Relaxed surfaces of ZrSiTe (P4/nmm)

Miller indices refer to the conventional cell with roughly a = 3.7 Å, c = 9.5 Å. A slab's termination, or an adsorbate's site, needn't be the most stable one. Unless it was free, the lattice is the bulk crystal's, which may come from another functional.

A (001) slab (4 Si, 4 Te and 4 Zr atoms), relaxed in r2SCAN+rVV10:
12
Lattice="3.6834 0 0 0 3.6834 0 0 0 31.8209" pbc="T T F"
Te 2.763 2.763 7.476
Zr 0.921 0.921 8.849
Si 2.763 0.921 10.979
Si 0.921 2.763 10.979
Zr 2.763 2.763 13.11
Te 0.921 0.921 14.451
Te 2.763 2.763 17.37
Zr 0.921 0.921 18.711
Si 2.763 0.921 20.842
Si 0.921 2.763 20.842
Zr 2.763 2.763 22.972
Te 0.921 0.921 24.344

A (111) slab (20 Si, 20 Te and 20 Zr atoms), relaxed in r2SCAN+rVV10:
60
Lattice="10.5414 0 0 -2.5741 10.0952 0 0 0 27.5923" pbc="T T F"
Te 6.4 1.694 7.529
Te 5.104 6.614 7.547
Si 9.667 1.179 7.83
Si 7.753 8.623 7.847
Zr 5.266 9.404 8.305
Zr 6.459 4.332 8.447
Te 1.851 0.47 9.022
Te 0.848 5.594 9.179
Zr 0.352 2.851 9.507
Zr -0.899 7.763 9.519
Si 8.991 0.958 10.161
Si 8.364 3.493 10.164
Si 7.722 5.986 10.175
Si 7.06 8.516 10.171
Te 3.145 8.882 10.217
Te 4.389 3.794 10.259
Zr 6.361 1.621 10.691
Zr 5.061 6.672 10.684
Zr 0.429 0.113 11.907
Zr -0.823 5.165 11.928
Te 1.079 2.95 12.236
Te -0.215 8.024 12.248
Si 8.303 0.778 12.595
Si 7.674 3.306 12.574
Si 7.035 5.82 12.572
Si 6.377 8.344 12.594
Te 4.376 1.115 12.786
Te 3.102 6.167 12.789
Zr 5.011 3.968 13.201
Zr 3.723 9.011 13.171
Zr 9.636 2.455 14.391
Zr 8.351 7.507 14.421
Te 1.004 0.256 14.803
Te -0.269 5.308 14.806
Si 7.612 0.603 15.02
Si 6.974 3.117 15.018
Si 6.345 5.645 14.997
Si 5.697 8.174 14.998
Te 1.747 8.494 15.345
Te 3.027 3.473 15.356
Zr 4.929 1.257 15.664
Zr 3.677 6.31 15.685
Zr 8.287 4.801 16.902
Zr 7.012 9.846 16.908
Te -0.282 2.629 17.334
Si 6.925 0.437 17.418
Si 6.284 2.93 17.428
Si 5.657 5.464 17.431
Te -1.613 7.636 17.375
Si 5.014 8.002 17.421
Zr 3.754 3.572 18.085
Zr 2.431 8.755 18.073
Te 3.258 0.829 18.413
Te 2.256 5.953 18.571
Zr 8.189 2.091 19.145
Zr 6.807 7.114 19.288
Si 4.32 7.895 19.745
Si 4.981 5.244 19.762
Te 6.969 9.904 20.046
Te 8.248 4.729 20.063

A (212) slab (28 Si, 28 Te and 28 Zr atoms), relaxed in r2SCAN+rVV10:
84
Lattice="10.5414 0 0 -2.5741 16.2703 0 0 0 25.7917" pbc="T T F"
Te 2.688 7.515 7.239
Te 1.376 15.647 7.231
Si 0.424 6.425 7.808
Si -0.875 14.537 7.804
Te 9.076 1.283 8.261
Te 7.78 9.426 8.288
Si 1.92 2.455 8.394
Si 0.639 10.597 8.392
Te 4.553 2.817 8.802
Zr -0.107 4.08 8.751
Zr 2.83 5.129 8.809
Te 3.269 10.957 8.807
Zr -1.401 12.208 8.764
Zr 1.528 13.265 8.807
Zr 8.824 7.005 9.436
Zr 7.534 15.134 9.435
Si 1.556 0.528 9.625
Si 0.272 8.673 9.628
Zr 4.152 0.207 10.229
Zr 2.87 8.345 10.229
Te 8.08 4.281 10.321
Si 0.912 6.357 10.272
Si -0.379 14.499 10.277
Te 6.8 12.408 10.357
Te 4.873 6.256 10.502
Te 3.586 14.389 10.472
Zr 10.106 1.947 10.942
Si 1.568 3.947 10.959
Zr 8.814 10.081 10.98
Si 0.283 12.084 10.974
Zr 4.19 3.605 11.741
Zr 2.898 11.748 11.735
Si 2.205 1.595 11.779
Si 0.929 9.719 11.787
Te 4.856 9.538 12.049
Te 6.127 1.413 12.067
Te 8.153 7.557 12.145
Te 6.867 15.693 12.149
Zr -0.481 5.331 12.405
Zr -1.773 13.464 12.419
Si 0.283 15.484 12.542
Si 1.593 7.35 12.568
Si 2.179 4.937 13.193
Si 0.89 13.098 13.206
Zr 4.244 6.967 13.338
Zr 2.95 15.092 13.302
Te 6.169 4.731 13.611
Te 4.891 12.891 13.603
Te 9.442 2.776 13.677
Te 8.188 10.907 13.728
Zr 0.849 0.575 14.026
Si 2.846 2.597 13.984
Zr -0.415 8.695 14.027
Si 1.559 10.72 13.991
Si 3.541 0.195 14.775
Si 2.198 8.356 14.796
Zr 4.207 10.361 14.78
Zr 5.507 2.181 14.862
Te 9.45 6.055 15.25
Te 8.226 14.211 15.293
Te 6.219 8.038 15.401
Te 4.87 16.174 15.4
Zr 0.881 3.935 15.543
Si 2.855 5.947 15.475
Si 1.602 14.109 15.49
Zr -0.364 12.1 15.566
Si 2.234 11.786 16.126
Si 3.495 3.606 16.176
Zr 5.491 5.335 16.3
Zr 4.226 13.438 16.318
Te 0.416 1.349 16.841
Si 3.749 1.441 16.95
Zr 0.946 7.164 16.956
Zr 3.872 8.219 16.994
Te -0.778 9.495 16.984
Zr -0.261 15.442 16.967
Si 1.855 9.848 17.339
Te 6.845 3.099 17.486
Te 5.245 11.019 17.477
Zr 5.873 0.33 17.683
Si 3.349 5.86 17.935
Si 2.148 14.263 17.919
Te 1.094 4.757 18.504
Te -0.032 13.026 18.529

A (210) slab (14 Si, 14 Te and 14 Zr atoms), relaxed in r2SCAN+rVV10:
42
Lattice="8.2363 0 0 0 9.877 0 0 0 27.3545" pbc="T T F"
Te 2.618 7.771 7.921
Si 6.056 0.511 8.448
Te 5.36 2.975 8.779
Zr 0.029 9.165 9.015
Si 1.972 0.991 9.277
Zr 5.158 7.923 9.251
Te 7.73 6.442 9.693
Zr 7.743 2.18 10.137
Si 3.871 0.084 10.209
Te 2.069 3.367 10.621
Zr 2.149 7.855 10.825
Si 6.232 0.071 10.916
Te 4.513 6.34 11.534
Si 0.474 0.074 11.652
Zr 4.593 2.203 11.693
Zr 7.021 7.747 12.359
Si 2.917 0.045 12.512
Te 6.99 3.555 12.534
Te 1.238 6.364 13.169
Zr 1.237 2.158 13.291
Si 5.363 0.02 13.352
Si 7.815 9.857 14.002
Zr 3.705 7.719 14.063
Te 3.704 3.513 14.186
Te 6.189 6.322 14.82
Si 2.024 9.832 14.842
Zr 6.157 2.13 14.996
Zr 0.349 7.674 15.661
Si 4.468 9.803 15.703
Te 0.429 3.537 15.821
Si 6.946 9.806 16.439
Zr 2.793 2.022 16.53
Te 2.873 6.51 16.733
Si 1.071 9.793 17.145
Zr 5.435 7.697 17.218
Te 5.448 3.435 17.661
Zr 8.02 1.954 18.104
Si 2.969 8.886 18.078
Zr 4.913 0.712 18.34
Te 7.818 6.902 18.576
Si 7.122 9.366 18.907
Te 2.323 2.106 19.434

A (113) slab (12 Si, 12 Te and 12 Zr atoms), relaxed in r2SCAN+rVV10:
36
Lattice="5.2091 0 0 2.6046 12.594 0 0 0 27.4789" pbc="T T F"
Te 5.209 4.554 7.457
Zr 2.605 5.361 8.433
Si 3.904 7.722 8.855
Si 6.515 7.722 8.855
Te 5.209 11.156 9.135
Zr 2.605 10.07 9.201
Te 2.605 2.665 9.474
Zr 5.209 3.729 10.332
Si 1.328 6.175 10.787
Si 3.881 6.175 10.787
Zr 5.209 8.666 11.095
Te 5.209 1.029 11.457
Te 2.605 9.75 11.951
Zr 2.605 2.069 12.363
Si 1.295 4.53 12.749
Si 3.914 4.53 12.749
Zr 2.605 6.991 13.143
Te 5.209 11.954 13.497
Te 5.209 8.053 13.982
Zr 5.209 0.422 14.335
Si 1.309 2.883 14.729
Si 3.9 2.883 14.729
Zr 5.209 5.344 15.116
Te 2.605 10.256 15.528
Te 2.605 6.384 16.022
Zr 5.209 11.34 16.384
Si 1.276 1.237 16.692
Si 3.933 1.237 16.692
Zr 2.605 3.683 17.147
Te 5.209 4.748 18.005
Te 5.209 8.851 18.344
Zr 2.605 9.936 18.278
Si 3.904 12.284 18.624
Si 6.515 12.284 18.624
Zr 5.209 2.051 19.046
Te 2.605 2.859 20.022

A (112) slab (10 Si, 10 Te and 10 Zr atoms), relaxed in r2SCAN+rVV10 with the first 12 atoms held:
30
Lattice="5.2091 0 0 0 11.1664 0 0 0 27.4545" pbc="T T F"
Te 0 2.628 12.108
Zr 2.605 8.797 12.417
Si 1.302 6.306 12.575
Si 3.907 6.306 12.575
Zr 2.605 3.816 12.734
Te 0 9.985 13.043
Te 2.605 1.413 14.411
Zr 0 7.582 14.72
Si 1.302 5.091 14.879
Si 3.907 5.091 14.879
Zr 0 2.601 15.038
Te 2.605 8.77 15.347
Te 0 5.527 7.385
Zr 2.605 6.365 8.241
Si 1.282 8.656 8.232
Si 3.927 8.656 8.232
Te 2.605 3.814 9.712
Te 2.605 10.894 9.919
Zr 0 9.872 10.201
Zr 0 5.028 10.395
Si 1.303 7.468 10.383
Si 3.906 7.468 10.383
Zr 2.605 6.374 17.009
Si 1.303 3.93 17.084
Si 3.907 3.93 17.084
Zr 2.605 1.575 17.187
Te 0 0.464 17.393
Te 0 7.63 17.776
Zr 0 5.163 19.081
Te 2.605 5.466 20.146
